Relaxed structures from a DFT study of CH3I adsorbed on Al-terminated γ-TiAl(110)

They can include metastable forms and reference structures, such as a clean host or a free molecule. Learned potentials proposed many of the starting structures, and made any amorphous part.

A slab (Al48CH3ITi36), relaxed in rev-vdW-DF2 with the first 48 atoms held:
89
Lattice="12.1905 0 0 -4.0635 11.2331 0 0 0 25" pbc="T T F"
Al 0 1.404 6
Al 4.064 1.404 6
Al 8.127 1.404 6
Al 0 4.212 6
Al 4.064 4.212 6
Al 8.127 4.212 6
Al 0 7.021 6
Al 4.064 7.021 6
Al 8.127 7.021 6
Al 0 9.829 6
Al 4.064 9.829 6
Al 8.127 9.829 6
Ti 2.032 0 7.404
Ti 6.095 0 7.404
Ti 10.159 0 7.404
Ti 2.032 2.808 7.404
Ti 6.095 2.808 7.404
Ti 10.159 2.808 7.404
Ti -2.032 5.617 7.404
Ti 2.032 5.617 7.404
Ti 6.095 5.617 7.404
Ti -2.032 8.425 7.404
Ti 2.032 8.425 7.404
Ti 6.095 8.425 7.404
Al 0 1.404 8.808
Al 4.064 1.404 8.808
Al 8.127 1.404 8.808
Al 0 4.212 8.808
Al 4.064 4.212 8.808
Al 8.127 4.212 8.808
Al 0 7.021 8.808
Al 4.064 7.021 8.808
Al 8.127 7.021 8.808
Al 0 9.829 8.808
Al 4.064 9.829 8.808
Al 8.127 9.829 8.808
Ti 2.032 0 10.212
Ti 6.095 0 10.212
Ti 10.159 0 10.212
Ti 2.032 2.808 10.212
Ti 6.095 2.808 10.212
Ti 10.159 2.808 10.212
Ti -2.032 5.617 10.212
Ti 2.032 5.617 10.212
Ti 6.095 5.617 10.212
Ti -2.032 8.425 10.212
Ti 2.032 8.425 10.212
Ti 6.095 8.425 10.212
Al -0.001 1.409 11.64
Al 4.064 1.403 11.636
Al 8.127 1.402 11.633
Al -0.003 4.213 11.641
Al 4.067 4.212 11.635
Al 8.127 4.213 11.631
Al -0.002 7.016 11.641
Al 4.065 7.021 11.634
Al 8.128 7.024 11.633
Al -0.001 9.826 11.637
Al 4.064 9.829 11.635
Al 8.128 9.832 11.636
Ti 10.159 0.005 13.049
Ti 6.104 2.808 13.044
Ti 6.102 5.616 13.04
Ti 2.034 8.42 13.049
Ti 6.095 8.43 13.044
Ti 2.029 11.229 13.045
Ti 2.034 0.002 13.051
Ti 2.042 2.811 13.054
Ti 10.137 2.814 13.063
Ti 2.046 5.613 13.053
Ti 10.135 5.612 13.066
Ti -2.033 8.422 13.052
Al 0 1.411 14.369
Al 4.072 1.404 14.369
Al 8.119 1.396 14.36
Al 0.003 4.213 14.362
Al 4.083 4.212 14.375
Al 8.105 4.212 14.425
Al 0.002 7.013 14.366
Al 4.074 7.021 14.369
Al 8.116 7.029 14.36
Al 0.002 9.825 14.368
Al 4.063 9.828 14.366
Al 8.126 9.833 14.367
H -1.783 5.339 17.037
H 10.605 3.57 17.357
I 8.01 4.24 17.504
C 10.146 4.504 17.694
H 10.355 4.716 18.746

A slab (Al48CH3ITi36), relaxed in rev-vdW-DF2 with the first 48 atoms held:
89
Lattice="12.1905 0 0 -4.0635 11.2331 0 0 0 25" pbc="T T F"
Al 0 1.404 6
Al 4.064 1.404 6
Al 8.127 1.404 6
Al 0 4.212 6
Al 4.064 4.212 6
Al 8.127 4.212 6
Al 0 7.021 6
Al 4.064 7.021 6
Al 8.127 7.021 6
Al 0 9.829 6
Al 4.064 9.829 6
Al 8.127 9.829 6
Ti 2.032 0 7.404
Ti 6.095 0 7.404
Ti 10.159 0 7.404
Ti 2.032 2.808 7.404
Ti 6.095 2.808 7.404
Ti 10.159 2.808 7.404
Ti -2.032 5.617 7.404
Ti 2.032 5.617 7.404
Ti 6.095 5.617 7.404
Ti -2.032 8.425 7.404
Ti 2.032 8.425 7.404
Ti 6.095 8.425 7.404
Al 0 1.404 8.808
Al 4.064 1.404 8.808
Al 8.127 1.404 8.808
Al 0 4.212 8.808
Al 4.064 4.212 8.808
Al 8.127 4.212 8.808
Al 0 7.021 8.808
Al 4.064 7.021 8.808
Al 8.127 7.021 8.808
Al 0 9.829 8.808
Al 4.064 9.829 8.808
Al 8.127 9.829 8.808
Ti 2.032 0 10.212
Ti 6.095 0 10.212
Ti 10.159 0 10.212
Ti 2.032 2.808 10.212
Ti 6.095 2.808 10.212
Ti 10.159 2.808 10.212
Ti -2.032 5.617 10.212
Ti 2.032 5.617 10.212
Ti 6.095 5.617 10.212
Ti -2.032 8.425 10.212
Ti 2.032 8.425 10.212
Ti 6.095 8.425 10.212
Al 0.001 1.399 11.64
Al 4.064 1.407 11.633
Al 8.126 1.404 11.634
Al -0.001 4.208 11.637
Al 4.064 4.213 11.636
Al 8.128 4.215 11.635
Al 0 7.017 11.633
Al 4.062 7.02 11.636
Al 8.129 7.026 11.64
Al 0 9.829 11.631
Al 4.06 9.827 11.635
Al 8.13 9.83 11.641
Ti 6.101 2.812 13.043
Ti 10.153 2.805 13.049
Ti -2.032 5.619 13.049
Ti 2.03 5.61 13.046
Ti 6.097 5.622 13.05
Ti 2.02 8.423 13.046
Ti 2.026 11.232 13.04
Ti 2.032 2.804 13.052
Ti -2.01 8.431 13.062
Ti 6.085 8.427 13.054
Ti -2.008 11.229 13.066
Ti 6.081 11.229 13.053
Al -0.005 1.398 14.365
Al 4.078 1.412 14.359
Al 8.118 1.402 14.369
Al -0.003 4.206 14.367
Al 4.067 4.213 14.366
Al 8.127 4.216 14.368
Al 0.005 7.012 14.361
Al 4.055 7.02 14.369
Al 8.13 7.028 14.369
Al 0.02 9.828 14.426
Al 4.044 9.827 14.375
Al 8.125 9.829 14.363
H -2.208 11.104 16.925
H -2.558 9.419 17.485
I 0.091 9.864 17.509
C -2.009 10.343 17.687
H -2.173 10.712 18.703

A slab (Al48CH3ITi36), relaxed in rev-vdW-DF2 with the first 48 atoms held:
89
Lattice="12.1905 0 0 -4.0635 11.2331 0 0 0 25" pbc="T T F"
Al 0 1.404 6
Al 4.064 1.404 6
Al 8.127 1.404 6
Al 0 4.212 6
Al 4.064 4.212 6
Al 8.127 4.212 6
Al 0 7.021 6
Al 4.064 7.021 6
Al 8.127 7.021 6
Al 0 9.829 6
Al 4.064 9.829 6
Al 8.127 9.829 6
Ti 2.032 0 7.404
Ti 6.095 0 7.404
Ti 10.159 0 7.404
Ti 2.032 2.808 7.404
Ti 6.095 2.808 7.404
Ti 10.159 2.808 7.404
Ti -2.032 5.617 7.404
Ti 2.032 5.617 7.404
Ti 6.095 5.617 7.404
Ti -2.032 8.425 7.404
Ti 2.032 8.425 7.404
Ti 6.095 8.425 7.404
Al 0 1.404 8.808
Al 4.064 1.404 8.808
Al 8.127 1.404 8.808
Al 0 4.212 8.808
Al 4.064 4.212 8.808
Al 8.127 4.212 8.808
Al 0 7.021 8.808
Al 4.064 7.021 8.808
Al 8.127 7.021 8.808
Al 0 9.829 8.808
Al 4.064 9.829 8.808
Al 8.127 9.829 8.808
Ti 2.032 0 10.212
Ti 6.095 0 10.212
Ti 10.159 0 10.212
Ti 2.032 2.808 10.212
Ti 6.095 2.808 10.212
Ti 10.159 2.808 10.212
Ti -2.032 5.617 10.212
Ti 2.032 5.617 10.212
Ti 6.095 5.617 10.212
Ti -2.032 8.425 10.212
Ti 2.032 8.425 10.212
Ti 6.095 8.425 10.212
Al -0.002 1.399 11.64
Al 4.065 1.405 11.635
Al 8.128 1.407 11.633
Al -0.001 4.209 11.636
Al 4.064 4.212 11.636
Al 8.128 4.216 11.637
Al 0.001 7.02 11.634
Al 4.064 7.018 11.633
Al 8.126 7.026 11.641
Al 0.003 9.83 11.635
Al 4.064 9.829 11.631
Al 8.124 9.829 11.641
Ti 6.104 0.001 13.043
Ti 2.031 2.803 13.05
Ti 6.096 2.814 13.046
Ti -2.027 5.619 13.05
Ti 2.027 5.612 13.044
Ti 2.038 8.425 13.04
Ti 10.158 2.806 13.05
Ti 6.095 5.622 13.051
Ti -2.018 8.428 13.053
Ti 6.072 8.43 13.067
Ti -2.02 11.23 13.054
Ti 6.072 11.227 13.064
Al -0.001 1.396 14.368
Al 4.073 1.405 14.369
Al 8.119 1.413 14.361
Al 0.001 4.208 14.368
Al 4.061 4.211 14.366
Al 8.129 4.218 14.367
Al 0.009 7.021 14.369
Al 4.051 7.013 14.36
Al 8.131 7.028 14.367
Al 0.02 9.83 14.375
Al 4.041 9.829 14.425
Al 8.13 9.829 14.362
H 6.362 8.756 17.052
H 6.521 10.534 17.343
I 3.942 9.81 17.505
C 6.084 9.596 17.697
H 6.299 9.405 18.751

A slab (Al48CH3ITi36), relaxed in rev-vdW-DF2 with the first 48 atoms held:
89
Lattice="12.1905 0 0 -4.0635 11.2331 0 0 0 25" pbc="T T F"
Al 0 1.404 6
Al 4.064 1.404 6
Al 8.127 1.404 6
Al 0 4.212 6
Al 4.064 4.212 6
Al 8.127 4.212 6
Al 0 7.021 6
Al 4.064 7.021 6
Al 8.127 7.021 6
Al 0 9.829 6
Al 4.064 9.829 6
Al 8.127 9.829 6
Ti 2.032 0 7.404
Ti 6.095 0 7.404
Ti 10.159 0 7.404
Ti 2.032 2.808 7.404
Ti 6.095 2.808 7.404
Ti 10.159 2.808 7.404
Ti -2.032 5.617 7.404
Ti 2.032 5.617 7.404
Ti 6.095 5.617 7.404
Ti -2.032 8.425 7.404
Ti 2.032 8.425 7.404
Ti 6.095 8.425 7.404
Al 0 1.404 8.808
Al 4.064 1.404 8.808
Al 8.127 1.404 8.808
Al 0 4.212 8.808
Al 4.064 4.212 8.808
Al 8.127 4.212 8.808
Al 0 7.021 8.808
Al 4.064 7.021 8.808
Al 8.127 7.021 8.808
Al 0 9.829 8.808
Al 4.064 9.829 8.808
Al 8.127 9.829 8.808
Ti 2.032 0 10.212
Ti 6.095 0 10.212
Ti 10.159 0 10.212
Ti 2.032 2.808 10.212
Ti 6.095 2.808 10.212
Ti 10.159 2.808 10.212
Ti -2.032 5.617 10.212
Ti 2.032 5.617 10.212
Ti 6.095 5.617 10.212
Ti -2.032 8.425 10.212
Ti 2.032 8.425 10.212
Ti 6.095 8.425 10.212
Al 0.001 1.407 11.636
Al 4.063 1.401 11.637
Al 8.127 1.404 11.635
Al -0.001 4.217 11.64
Al 4.064 4.211 11.636
Al 8.127 4.21 11.633
Al -0.003 7.022 11.641
Al 4.067 7.019 11.635
Al 8.127 7.021 11.632
Al -0.002 9.824 11.641
Al 4.065 9.829 11.634
Al 8.128 9.832 11.633
Ti 10.157 0.005 13.043
Ti 6.093 2.805 13.045
Ti 10.159 2.813 13.048
Ti 6.105 5.616 13.046
Ti 6.101 8.424 13.039
Ti 2.035 11.229 13.049
Ti 2.033 2.81 13.052
Ti 2.041 5.619 13.054
Ti 10.139 5.623 13.062
Ti -2.056 8.421 13.067
Ti 2.046 8.421 13.053
Ti -2.033 11.23 13.053
Al -0.002 1.408 14.367
Al 4.066 1.401 14.368
Al 8.127 1.404 14.366
Al -0.001 4.219 14.37
Al 4.072 4.213 14.369
Al 8.12 4.205 14.36
Al 0.002 7.021 14.363
Al 4.083 7.02 14.375
Al 8.106 7.02 14.425
Al 0.004 9.822 14.365
Al 4.074 9.829 14.369
Al 8.114 9.838 14.359
H -1.861 8.293 16.901
H -1.52 6.634 17.54
I 8.022 7.08 17.506
C -2.071 7.565 17.693
H -1.921 7.978 18.694

A slab (Al48CH3ITi36), relaxed in rev-vdW-DF2 with the first 48 atoms held:
89
Lattice="12.1905 0 0 -4.0635 11.2331 0 0 0 25" pbc="T T F"
Al 0 1.404 6
Al 4.064 1.404 6
Al 8.127 1.404 6
Al 0 4.212 6
Al 4.064 4.212 6
Al 8.127 4.212 6
Al 0 7.021 6
Al 4.064 7.021 6
Al 8.127 7.021 6
Al 0 9.829 6
Al 4.064 9.829 6
Al 8.127 9.829 6
Ti 2.032 0 7.404
Ti 6.095 0 7.404
Ti 10.159 0 7.404
Ti 2.032 2.808 7.404
Ti 6.095 2.808 7.404
Ti 10.159 2.808 7.404
Ti -2.032 5.617 7.404
Ti 2.032 5.617 7.404
Ti 6.095 5.617 7.404
Ti -2.032 8.425 7.404
Ti 2.032 8.425 7.404
Ti 6.095 8.425 7.404
Al 0 1.404 8.808
Al 4.064 1.404 8.808
Al 8.127 1.404 8.808
Al 0 4.212 8.808
Al 4.064 4.212 8.808
Al 8.127 4.212 8.808
Al 0 7.021 8.808
Al 4.064 7.021 8.808
Al 8.127 7.021 8.808
Al 0 9.829 8.808
Al 4.064 9.829 8.808
Al 8.127 9.829 8.808
Ti 2.032 0 10.212
Ti 6.095 0 10.212
Ti 10.159 0 10.212
Ti 2.032 2.808 10.212
Ti 6.095 2.808 10.212
Ti 10.159 2.808 10.212
Ti -2.032 5.617 10.212
Ti 2.032 5.617 10.212
Ti 6.095 5.617 10.212
Ti -2.032 8.425 10.212
Ti 2.032 8.425 10.212
Ti 6.095 8.425 10.212
Al -0.001 1.409 11.641
Al 4.064 1.403 11.634
Al 8.127 1.401 11.633
Al -0.003 4.212 11.641
Al 4.067 4.213 11.635
Al 8.127 4.212 11.631
Al -0.002 7.015 11.64
Al 4.065 7.021 11.635
Al 8.127 7.024 11.633
Al -0.001 9.826 11.636
Al 4.064 9.828 11.636
Al 8.128 9.833 11.637
Ti 2.036 0.002 13.05
Ti 6.101 2.808 13.04
Ti 6.105 5.617 13.043
Ti 2.031 8.419 13.05
Ti 6.096 8.43 13.046
Ti 2.027 11.228 13.044
Ti 10.159 0.004 13.052
Ti 2.046 2.811 13.053
Ti 10.135 2.813 13.067
Ti 2.043 5.613 13.054
Ti 10.136 5.61 13.064
Ti -2.033 8.422 13.05
Al 0.004 1.411 14.367
Al 4.073 1.405 14.369
Al 8.114 1.396 14.36
Al 0.003 4.212 14.362
Al 4.083 4.213 14.375
Al 8.104 4.212 14.425
Al -0.001 7.012 14.368
Al 4.073 7.021 14.369
Al 8.12 7.029 14.361
Al 0.001 9.825 14.368
Al 4.061 9.828 14.366
Al 8.129 9.834 14.367
H 10.42 3.107 17.052
H -1.597 4.884 17.338
I 8.009 4.183 17.505
C 10.149 3.95 17.695
H 10.364 3.76 18.749
